Relaxed structures: P4/mmm CoPt(101) on P4/mmm FePt(101)

1 cell of CoPt(101) on 1 of FePt(101), with [010] along [010]; the film is strained by +2.1% and +0.7% in the plane and −1.5% along its normal. The learned potential PET-MAD placed the film on the substrate, for up to three pairs of terminations. DFT then relaxed up to 6 Å on each side of the interface, with the rest of the substrate held and the rest of the film rigid, and the same atoms of each slab alone.

The interface (6 Co, 6 Fe and 12 Pt atoms), relaxed in r2SCAN+rVV10:
24
Lattice="2.7272 0 0 0 4.6038 0 0 0 38.4" pbc="T T F"
Fe 0 1.13 7.32
Pt 1.364 3.432 7.32
Pt 1.364 0.444 9.517
Fe 0 2.746 9.517
Pt 1.364 2.059 11.714
Fe 0 4.361 11.714
Fe 2.727 1.388 13.92
Pt 1.363 3.691 13.895
Pt 1.363 0.672 16.113
Fe 2.726 2.971 16.062
Fe 2.726 0.03 18.306
Pt 1.362 2.396 18.265
Pt 1.36 0.74 20.443
Co 2.724 3.022 20.428
Co 2.722 1.422 22.611
Pt 1.359 3.736 22.58
Pt 1.358 2.158 24.734
Co 2.721 4.464 24.719
Pt 1.359 0.567 26.876
Co 2.723 2.869 26.876
Co 2.723 1.297 29.012
Pt 1.359 3.599 29.012
Pt 1.359 2.027 31.148
Co 2.723 4.329 31.148

The strained slab of P4/mmm CoPt(101) alone (6 Co and 6 Pt atoms), relaxed in r2SCAN+rVV10:
12
Lattice="2.7272 0 0 0 4.6038 0 0 0 24" pbc="T T F"
Pt 1.354 0.718 6.627
Co 2.706 2.946 6.707
Co 0.003 1.365 8.76
Pt 1.366 3.697 8.786
Pt 1.358 2.121 10.919
Co 2.725 4.413 10.926
Pt 1.357 0.547 13.068
Co 2.721 2.849 13.068
Co 2.721 1.277 15.203
Pt 1.357 3.579 15.203
Pt 1.357 2.008 17.339
Co 2.721 4.309 17.339
